Relaxed structures from a DFT study of F on Se's site in free-standing monolayer 2H-WSe2

They can include metastable forms and reference structures, such as a clean host or a free molecule. Learned potentials proposed many of the starting structures, and made any amorphous part.

A slab (FSe71W36, net moment 1 μB), relaxed in rev-vdW-DF2:
108
Lattice="19.8263 0 0 -9.9132 17.1701 0 0 0 19" pbc="T T F"
Se 0.001 1.892 7.794
Se 3.281 1.942 7.846
Se 16.546 1.941 7.846
Se -1.663 4.763 7.841
Se 1.664 4.764 7.841
Se -6.598 13.336 7.84
Se 6.597 13.335 7.84
Se 9.913 13.334 7.835
Se -8.228 16.173 7.756
Se 8.227 16.172 7.755
Se 6.597 1.918 7.877
Se 9.913 1.914 7.884
Se 13.229 1.918 7.876
Se 4.956 4.769 7.874
Se 8.26 4.768 7.883
Se 11.567 4.768 7.883
Se 14.871 4.769 7.874
Se -3.306 7.63 7.863
Se 0 7.635 7.854
Se 3.306 7.63 7.863
Se 6.608 7.625 7.876
Se 9.913 7.623 7.879
Se 13.218 7.624 7.875
Se -4.954 10.486 7.866
Se -1.652 10.495 7.863
Se 1.652 10.495 7.863
Se 4.954 10.486 7.866
Se 8.258 10.479 7.861
Se 11.568 10.479 7.862
Se -3.301 13.356 7.859
Se 0 13.36 7.866
Se 3.301 13.356 7.859
Se -4.955 16.224 7.851
Se -1.652 16.224 7.87
Se 1.652 16.224 7.87
Se 4.954 16.223 7.851
W 9.912 17.1 9.363
W 3.266 0.01 9.498
W 6.599 0.004 9.546
W 13.227 0.004 9.545
W 16.56 0.008 9.498
W -1.597 2.864 9.506
W 1.598 2.865 9.506
W -3.296 5.723 9.545
W 0 5.71 9.52
W 3.297 5.724 9.545
W -1.652 8.583 9.541
W 1.652 8.583 9.541
W -6.61 11.447 9.54
W -3.304 11.449 9.544
W 0 11.448 9.544
W 3.304 11.449 9.544
W 6.61 11.446 9.54
W 9.913 11.44 9.533
W -8.255 14.311 9.498
W -4.965 14.308 9.529
W -1.656 14.313 9.546
W 1.655 14.312 9.545
W 4.965 14.308 9.529
W 8.255 14.311 9.498
W 9.913 0.001 9.556
W 4.928 2.862 9.554
W 8.252 2.862 9.563
W 11.574 2.862 9.562
W 14.899 2.861 9.554
W 6.604 5.721 9.561
W 9.913 5.72 9.564
W 13.223 5.721 9.561
W -4.953 8.582 9.551
W 4.953 8.582 9.551
W 8.259 8.582 9.555
W 11.567 8.582 9.554
F 0.001 2.257 10.84
Se 3.222 1.899 11.201
Se 6.583 1.905 11.233
Se 9.913 1.906 11.239
Se 13.244 1.905 11.233
Se 16.604 1.898 11.201
Se -1.633 4.747 11.207
Se 1.634 4.748 11.207
Se 4.94 4.766 11.235
Se 8.256 4.767 11.245
Se 11.571 4.767 11.244
Se 14.887 4.766 11.235
Se -3.296 7.629 11.228
Se 0 7.615 11.213
Se 3.296 7.63 11.229
Se 6.604 7.633 11.237
Se 9.913 7.634 11.239
Se 13.223 7.633 11.237
Se -4.958 10.498 11.225
Se -1.652 10.492 11.223
Se 1.652 10.492 11.223
Se 4.958 10.498 11.225
Se 8.263 10.5 11.225
Se 11.563 10.5 11.225
Se -6.625 13.37 11.208
Se -3.316 13.362 11.22
Se 0 13.357 11.224
Se 3.316 13.362 11.22
Se 6.625 13.37 11.208
Se 9.913 13.371 11.185
Se -4.998 16.228 11.198
Se -1.663 16.218 11.23
Se 1.663 16.218 11.23
Se 4.997 16.227 11.197
Se -8.323 16.265 11.152
Se 8.321 16.264 11.153

A slab (FSe161W81, net moment 1 μB), relaxed in r2SCAN+rVV10:
243
Lattice="29.6926 0 0 -14.8463 25.7145 0 0 0 19" pbc="T T F"
Se -13.146 24.716 7.736
Se 13.147 24.716 7.735
Se 0 1.887 7.794
Se 3.28 1.943 7.845
Se 26.413 1.943 7.844
Se -1.663 4.763 7.84
Se 1.663 4.763 7.84
Se -11.528 21.882 7.836
Se 11.528 21.882 7.836
Se 14.846 21.882 7.822
Se 6.59 1.917 7.893
Se 9.895 1.91 7.919
Se 13.196 1.908 7.932
Se 16.497 1.909 7.932
Se 19.798 1.911 7.92
Se 23.103 1.917 7.893
Se 4.952 4.766 7.889
Se 8.249 4.763 7.914
Se 11.548 4.762 7.931
Se 14.847 4.761 7.936
Se 18.145 4.762 7.931
Se 21.443 4.764 7.915
Se 24.74 4.767 7.889
Se -3.305 7.625 7.881
Se 0 7.629 7.865
Se 3.305 7.625 7.881
Se 6.603 7.619 7.906
Se 9.899 7.616 7.924
Se 13.197 7.614 7.932
Se 16.495 7.614 7.933
Se 19.793 7.616 7.925
Se 23.09 7.619 7.907
Se -4.952 10.478 7.902
Se -1.652 10.484 7.889
Se 1.651 10.484 7.888
Se 4.952 10.478 7.901
Se 8.25 10.472 7.913
Se 11.548 10.469 7.922
Se 14.847 10.468 7.925
Se 18.145 10.469 7.923
Se 21.443 10.472 7.915
Se -6.598 13.331 7.908
Se -3.3 13.337 7.903
Se 0 13.34 7.9
Se 3.3 13.337 7.902
Se 6.598 13.331 7.906
Se 9.896 13.325 7.909
Se 13.196 13.322 7.909
Se 16.497 13.322 7.91
Se 19.797 13.326 7.91
Se -8.243 16.184 7.9
Se -4.946 16.191 7.906
Se -1.649 16.195 7.908
Se 1.649 16.195 7.907
Se 4.946 16.191 7.904
Se 8.243 16.184 7.898
Se 11.543 16.178 7.891
Se 14.847 16.176 7.888
Se 18.15 16.178 7.892
Se -9.887 19.036 7.879
Se -6.591 19.046 7.897
Se 6.591 19.046 7.895
Se 9.888 19.036 7.877
Se 13.191 19.029 7.86
Se 16.502 19.029 7.86
Se -3.296 19.051 7.909
Se 0 19.053 7.913
Se 3.296 19.051 7.908
Se -8.237 21.903 7.876
Se -4.943 21.909 7.905
Se -1.648 21.911 7.918
Se 1.648 21.911 7.918
Se 4.943 21.909 7.904
Se 8.237 21.904 7.875
Se -9.888 24.771 7.856
Se -6.594 24.769 7.896
Se -3.298 24.768 7.92
Se 0 24.768 7.927
Se 3.298 24.769 7.919
Se 6.594 24.769 7.895
Se 9.888 24.771 7.855
W 14.846 25.618 9.321
W 3.262 0.012 9.479
W 6.584 0.005 9.545
W 23.108 0.005 9.544
W 26.43 0.012 9.478
W -1.597 2.867 9.484
W 1.597 2.867 9.484
W 4.915 2.857 9.547
W 24.777 2.857 9.547
W -3.288 5.714 9.539
W 0 5.701 9.507
W 3.288 5.714 9.539
W -1.649 8.569 9.542
W 1.648 8.569 9.542
W 13.196 17.141 9.544
W 16.497 17.141 9.545
W -11.548 19.999 9.525
W -8.25 20.003 9.548
W 8.25 20.003 9.547
W 11.548 19.999 9.524
W 14.846 19.995 9.508
W -13.189 22.861 9.468
W -9.908 22.858 9.517
W 9.908 22.858 9.516
W 13.189 22.861 9.468
W 9.888 0.001 9.577
W 13.194 0.001 9.592
W 16.499 0.001 9.592
W 19.805 0.001 9.577
W 8.231 2.858 9.575
W 11.54 2.857 9.593
W 14.846 2.857 9.599
W 18.153 2.857 9.593
W 21.462 2.858 9.575
W 6.589 5.713 9.569
W 9.891 5.712 9.589
W 13.195 5.712 9.599
W 16.498 5.712 9.6
W 19.801 5.712 9.59
W 23.103 5.713 9.57
W -4.944 8.569 9.562
W 4.944 8.569 9.561
W 8.243 8.569 9.58
W 11.545 8.569 9.592
W 14.846 8.569 9.596
W 18.148 8.569 9.593
W 21.449 8.569 9.582
W -6.596 11.427 9.574
W -3.298 11.428 9.563
W 0 11.428 9.556
W 3.297 11.428 9.562
W 6.596 11.427 9.572
W 9.896 11.427 9.58
W 13.196 11.426 9.584
W 16.497 11.426 9.585
W 19.797 11.427 9.582
W -8.247 14.285 9.571
W -4.948 14.286 9.571
W -1.649 14.286 9.568
W 1.649 14.286 9.568
W 4.948 14.286 9.569
W 8.247 14.285 9.569
W 11.547 14.284 9.568
W 14.846 14.283 9.567
W 18.146 14.284 9.57
W -9.897 17.142 9.556
W -6.599 17.144 9.566
W -3.299 17.145 9.573
W 0 17.145 9.574
W 3.3 17.145 9.572
W 6.599 17.144 9.564
W 9.897 17.142 9.554
W -4.951 20.003 9.569
W -1.651 20.003 9.579
W 1.651 20.003 9.578
W 4.951 20.003 9.567
W -6.606 22.861 9.557
W -3.303 22.86 9.579
W 0 22.86 9.586
W 3.303 22.86 9.579
W 6.606 22.861 9.556
F 0 2.256 10.778
Se 14.846 21.926 11.138
Se -13.26 24.808 11.107
Se 13.26 24.807 11.106
Se 3.206 1.894 11.168
Se 6.557 1.9 11.219
Se 9.876 1.903 11.245
Se 19.817 1.902 11.246
Se 23.136 1.9 11.219
Se 26.487 1.894 11.168
Se -1.626 4.736 11.179
Se 1.626 4.737 11.179
Se 4.921 4.754 11.216
Se 8.229 4.758 11.243
Se 21.464 4.758 11.244
Se 24.772 4.754 11.217
Se -3.285 7.61 11.213
Se 0 7.596 11.192
Se 3.285 7.61 11.213
Se 6.584 7.616 11.235
Se 23.109 7.616 11.237
Se -4.941 10.472 11.231
Se -1.645 10.466 11.218
Se 1.645 10.466 11.218
Se 4.941 10.472 11.229
Se 8.241 10.477 11.243
Se 21.451 10.476 11.244
Se -6.596 13.334 11.237
Se -3.297 13.33 11.232
Se 0 13.328 11.229
Se 3.297 13.33 11.231
Se 6.597 13.334 11.235
Se 9.897 13.338 11.238
Se 13.196 13.341 11.238
Se 16.496 13.34 11.239
Se 19.796 13.338 11.239
Se -8.252 16.196 11.229
Se -4.952 16.192 11.235
Se -1.65 16.189 11.237
Se 1.651 16.189 11.236
Se 4.952 16.192 11.233
Se 8.252 16.196 11.227
Se 11.551 16.2 11.22
Se 14.846 16.202 11.216
Se 18.141 16.2 11.222
Se -3.305 19.05 11.238
Se 0 19.048 11.242
Se 3.306 19.049 11.237
Se -9.909 19.059 11.207
Se -6.61 19.054 11.226
Se 6.61 19.054 11.224
Se 9.909 19.058 11.206
Se 13.203 19.062 11.19
Se 16.489 19.062 11.191
Se -11.572 21.923 11.171
Se -8.273 21.915 11.205
Se -4.964 21.908 11.232
Se -1.655 21.906 11.246
Se 1.655 21.905 11.246
Se 4.965 21.908 11.231
Se 8.273 21.915 11.204
Se 11.572 21.923 11.17
Se -9.949 24.773 11.17
Se -6.627 24.763 11.225
Se -3.312 24.762 11.248
Se 3.313 24.762 11.247
Se 6.626 24.763 11.224
Se 9.949 24.773 11.169
Se 13.19 1.903 11.259
Se 16.503 1.903 11.26
Se 11.537 4.76 11.259
Se 14.846 4.761 11.265
Se 18.155 4.76 11.26
Se 9.888 7.618 11.252
Se 13.193 7.62 11.261
Se 16.499 7.62 11.262
Se 19.805 7.618 11.253
Se 11.543 10.479 11.251
Se 14.846 10.48 11.254
Se 18.149 10.479 11.252
Se 0 24.761 11.255

A slab (FSe71W36, charge -1), relaxed in rev-vdW-DF2:
108
Lattice="19.8263 0 0 -9.9132 17.1701 0 0 0 19" pbc="T T F"
Se 0.001 1.903 7.685
Se -8.249 16.192 7.823
Se 8.25 16.192 7.822
Se 6.589 1.918 7.949
Se 13.237 1.919 7.949
Se 3.253 1.952 7.935
Se 16.574 1.953 7.935
Se 4.959 4.766 7.94
Se 14.868 4.767 7.94
Se -3.301 7.624 7.929
Se 0 7.62 7.918
Se 3.301 7.624 7.929
Se 6.606 7.622 7.949
Se 9.913 7.621 7.95
Se 13.22 7.622 7.949
Se -4.954 10.485 7.932
Se -1.651 10.489 7.932
Se 1.651 10.489 7.932
Se 4.954 10.485 7.932
Se 8.257 10.479 7.929
Se 11.569 10.479 7.929
Se -6.601 13.343 7.903
Se 6.602 13.343 7.902
Se 9.913 13.334 7.891
Se -3.301 13.356 7.925
Se 0 13.359 7.93
Se 3.301 13.355 7.924
Se -4.954 16.226 7.905
Se -1.653 16.226 7.94
Se 1.653 16.226 7.939
Se 4.953 16.226 7.903
Se 9.913 1.915 7.955
Se -1.655 4.708 7.958
Se 1.655 4.709 7.957
Se 8.259 4.765 7.959
Se 11.567 4.765 7.959
W -0.001 0.071 9.394
W 6.643 17.167 9.55
W 6.591 0.001 9.612
W 9.913 0.002 9.625
W 13.236 0.001 9.611
W -1.457 2.742 9.584
W 1.459 2.744 9.584
W 4.932 2.877 9.627
W 8.25 2.856 9.636
W 11.577 2.856 9.635
W 14.894 2.877 9.626
W 0 5.716 9.598
W 3.318 5.724 9.614
W 6.6 5.717 9.633
W 9.913 5.72 9.637
W 13.227 5.717 9.633
W 16.508 5.724 9.614
W -4.946 8.583 9.619
W -1.646 8.575 9.609
W 1.646 8.575 9.609
W 4.946 8.583 9.619
W 8.26 8.583 9.623
W 11.567 8.583 9.623
W -3.306 11.448 9.608
W 0 11.449 9.609
W 3.306 11.448 9.608
W 9.913 11.447 9.596
W -6.609 11.453 9.604
W 6.609 11.453 9.603
W -4.966 14.316 9.59
W -1.655 14.311 9.611
W 1.654 14.311 9.61
W 4.966 14.317 9.589
W 8.268 14.316 9.554
W 11.558 14.316 9.554
W -6.644 17.168 9.551
F 0.002 2.386 11.233
Se -1.631 4.708 11.248
Se 1.631 4.71 11.248
Se 9.913 13.38 11.248
Se -8.349 16.3 11.19
Se 8.348 16.301 11.19
Se 3.189 1.889 11.257
Se 6.574 1.9 11.304
Se 9.913 1.903 11.311
Se 13.253 1.899 11.304
Se 16.638 1.888 11.256
Se 4.938 4.766 11.315
Se 8.254 4.765 11.315
Se 11.573 4.765 11.315
Se 14.888 4.765 11.315
Se -3.291 7.625 11.3
Se 0 7.61 11.29
Se 3.291 7.626 11.3
Se 6.602 7.635 11.304
Se 9.913 7.636 11.309
Se 13.225 7.635 11.304
Se -4.959 10.501 11.29
Se -1.652 10.49 11.286
Se 1.652 10.49 11.286
Se 4.959 10.501 11.29
Se 8.263 10.507 11.288
Se 11.564 10.507 11.288
Se -6.633 13.384 11.266
Se -3.32 13.364 11.281
Se 0 13.357 11.29
Se 3.32 13.364 11.281
Se 6.632 13.384 11.265
Se -5.008 16.229 11.263
Se -1.666 16.216 11.294
Se 1.667 16.216 11.294
Se 5.008 16.229 11.262

A slab (FSe161W81, charge -1), relaxed in r2SCAN+rVV10:
243
Lattice="29.6926 0 0 -14.8463 25.7145 0 0 0 19" pbc="T T F"
Se 0 1.902 7.684
Se -13.184 24.737 7.817
Se 13.184 24.737 7.817
Se 3.246 1.949 7.934
Se 26.447 1.949 7.934
Se 4.948 4.761 7.95
Se 24.745 4.761 7.95
Se -3.296 7.615 7.943
Se 0 7.612 7.927
Se 3.296 7.615 7.943
Se -9.894 19.044 7.945
Se 9.894 19.044 7.945
Se 13.192 19.037 7.932
Se 16.5 19.037 7.932
Se -11.54 21.895 7.905
Se -8.244 21.906 7.939
Se 8.244 21.906 7.939
Se 11.54 21.895 7.905
Se 14.846 21.885 7.889
Se -9.896 24.771 7.908
Se 9.896 24.771 7.908
Se 6.573 1.915 7.958
Se 9.886 1.909 7.977
Se 13.193 1.907 7.986
Se 16.499 1.907 7.986
Se 19.807 1.909 7.977
Se 23.12 1.915 7.958
Se -1.652 4.705 7.957
Se 1.652 4.705 7.957
Se 8.241 4.76 7.977
Se 11.543 4.76 7.986
Se 14.846 4.76 7.988
Se 18.15 4.76 7.986
Se 21.451 4.76 7.977
Se 6.596 7.614 7.972
Se 9.894 7.614 7.983
Se 13.195 7.614 7.988
Se 16.497 7.614 7.987
Se 19.799 7.614 7.983
Se 23.097 7.614 7.972
Se -4.948 10.473 7.964
Se -1.649 10.475 7.954
Se 1.649 10.475 7.954
Se 4.948 10.473 7.964
Se 8.246 10.471 7.976
Se 11.545 10.47 7.982
Se 14.846 10.47 7.983
Se 18.147 10.47 7.982
Se 21.446 10.471 7.975
Se -6.597 13.331 7.969
Se -3.299 13.334 7.963
Se 0 13.336 7.96
Se 3.299 13.334 7.963
Se 6.597 13.331 7.969
Se 9.896 13.328 7.972
Se 13.196 13.326 7.973
Se 16.497 13.326 7.973
Se 19.797 13.328 7.972
Se -8.246 16.188 7.963
Se -4.947 16.191 7.965
Se -1.649 16.194 7.966
Se 1.649 16.194 7.966
Se 4.947 16.191 7.965
Se 8.245 16.188 7.963
Se 11.544 16.184 7.958
Se 14.846 16.182 7.956
Se 18.148 16.183 7.958
Se -6.595 19.048 7.958
Se 6.595 19.048 7.958
Se -3.298 19.051 7.967
Se 0 19.052 7.97
Se 3.298 19.051 7.967
Se -4.947 21.909 7.962
Se -1.649 21.91 7.974
Se 1.649 21.91 7.974
Se 4.947 21.909 7.962
Se -6.602 24.77 7.957
Se -3.302 24.768 7.976
Se 0 24.767 7.981
Se 3.302 24.768 7.976
Se 6.602 24.77 7.957
W 0 0.068 9.368
W 3.26 -0.002 9.534
W 13.206 22.867 9.536
W 16.486 22.867 9.536
W 11.587 25.712 9.534
W 6.572 0.002 9.606
W 9.885 0.001 9.635
W 13.193 -0.001 9.646
W 16.5 -0.001 9.646
W 19.808 0.001 9.634
W 23.121 0.002 9.606
W -1.453 2.741 9.567
W 1.453 2.741 9.567
W 4.916 2.872 9.617
W 8.223 2.851 9.636
W 11.537 2.854 9.648
W 18.156 2.854 9.648
W 21.47 2.851 9.636
W 24.777 2.872 9.617
W 0 5.706 9.586
W 3.309 5.713 9.606
W 6.582 5.707 9.634
W 9.888 5.71 9.647
W 19.804 5.71 9.647
W 23.111 5.707 9.634
W 26.384 5.713 9.606
W -4.934 8.565 9.625
W -1.642 8.559 9.608
W 1.642 8.559 9.608
W 4.934 8.565 9.625
W 8.241 8.568 9.642
W 11.542 8.567 9.649
W 18.15 8.567 9.649
W 21.452 8.568 9.641
W -6.593 11.426 9.634
W -3.296 11.426 9.624
W 0 11.427 9.618
W 3.297 11.426 9.624
W 6.593 11.426 9.634
W 9.894 11.427 9.641
W 13.195 11.427 9.644
W 16.497 11.427 9.644
W 19.799 11.427 9.641
W -8.246 14.286 9.632
W -4.947 14.286 9.63
W -1.649 14.286 9.627
W 1.649 14.286 9.628
W 4.947 14.286 9.63
W 8.246 14.286 9.633
W 11.546 14.286 9.633
W 14.846 14.286 9.632
W 18.147 14.286 9.632
W -9.898 17.147 9.62
W -6.599 17.146 9.626
W -3.3 17.145 9.631
W 0 17.145 9.632
W 3.3 17.145 9.631
W 6.599 17.146 9.627
W 9.898 17.147 9.62
W 13.196 17.146 9.613
W 16.496 17.146 9.613
W -11.551 20.01 9.593
W -8.253 20.006 9.611
W -4.952 20.004 9.627
W -1.651 20.003 9.635
W 1.651 20.003 9.635
W 4.952 20.004 9.627
W 8.253 20.006 9.611
W 11.551 20.01 9.593
W 14.846 20.003 9.581
W -9.912 22.867 9.58
W -6.608 22.861 9.616
W -3.304 22.86 9.635
W 0 22.859 9.641
W 3.304 22.86 9.635
W 6.608 22.861 9.616
W 9.912 22.867 9.58
W 14.846 2.855 9.651
W 13.194 5.71 9.652
W 16.499 5.71 9.652
W 14.846 8.568 9.651
Se 3.174 1.883 11.227
Se 26.519 1.883 11.227
F 0.001 2.383 11.189
Se -1.624 4.698 11.221
Se 1.624 4.698 11.221
Se -11.578 21.94 11.238
Se 11.578 21.94 11.238
Se 14.846 21.934 11.216
Se -13.289 24.848 11.156
Se -9.96 24.776 11.236
Se 9.96 24.776 11.236
Se 13.289 24.848 11.156
Se 6.548 1.895 11.284
Se 9.873 1.901 11.303
Se 13.19 1.902 11.312
Se 16.503 1.902 11.312
Se 19.819 1.901 11.303
Se 23.145 1.895 11.283
Se 4.92 4.753 11.293
Se 8.227 4.754 11.303
Se 11.537 4.757 11.313
Se 14.846 4.759 11.316
Se 18.155 4.757 11.313
Se 21.466 4.754 11.303
Se 24.773 4.753 11.293
Se -3.278 7.604 11.284
Se 0 7.589 11.27
Se 3.279 7.604 11.284
Se 6.58 7.614 11.297
Se 9.886 7.615 11.311
Se 13.193 7.617 11.315
Se 16.5 7.617 11.315
Se 19.807 7.615 11.31
Se 23.113 7.613 11.296
Se -4.938 10.469 11.292
Se -1.644 10.462 11.279
Se 1.644 10.462 11.279
Se 4.938 10.469 11.292
Se 8.239 10.475 11.303
Se 11.542 10.477 11.309
Se 14.846 10.478 11.311
Se 18.15 10.477 11.309
Se 21.454 10.475 11.303
Se -6.594 13.334 11.296
Se -3.296 13.329 11.292
Se 0 13.327 11.289
Se 3.296 13.329 11.292
Se 6.595 13.334 11.296
Se 9.895 13.338 11.3
Se 13.196 13.34 11.3
Se 16.496 13.34 11.3
Se 19.797 13.338 11.3
Se -8.251 16.198 11.29
Se -4.951 16.193 11.293
Se -1.65 16.19 11.294
Se 1.65 16.19 11.294
Se 4.951 16.193 11.294
Se 8.251 16.198 11.291
Se 11.55 16.202 11.286
Se 14.846 16.204 11.283
Se 18.143 16.202 11.286
Se 0 19.049 11.299
Se -9.911 19.065 11.272
Se -6.61 19.057 11.286
Se -3.305 19.051 11.295
Se 3.305 19.051 11.295
Se 6.61 19.057 11.286
Se 9.911 19.065 11.272
Se 13.202 19.068 11.261
Se 16.49 19.068 11.261
Se -8.277 21.92 11.265
Se -4.965 21.91 11.29
Se -1.655 21.906 11.302
Se 1.655 21.906 11.302
Se 4.965 21.91 11.29
Se 8.277 21.92 11.265
Se -6.631 24.764 11.282
Se -3.313 24.762 11.303
Se 0 24.761 11.309
Se 3.313 24.762 11.303
Se 6.631 24.764 11.282
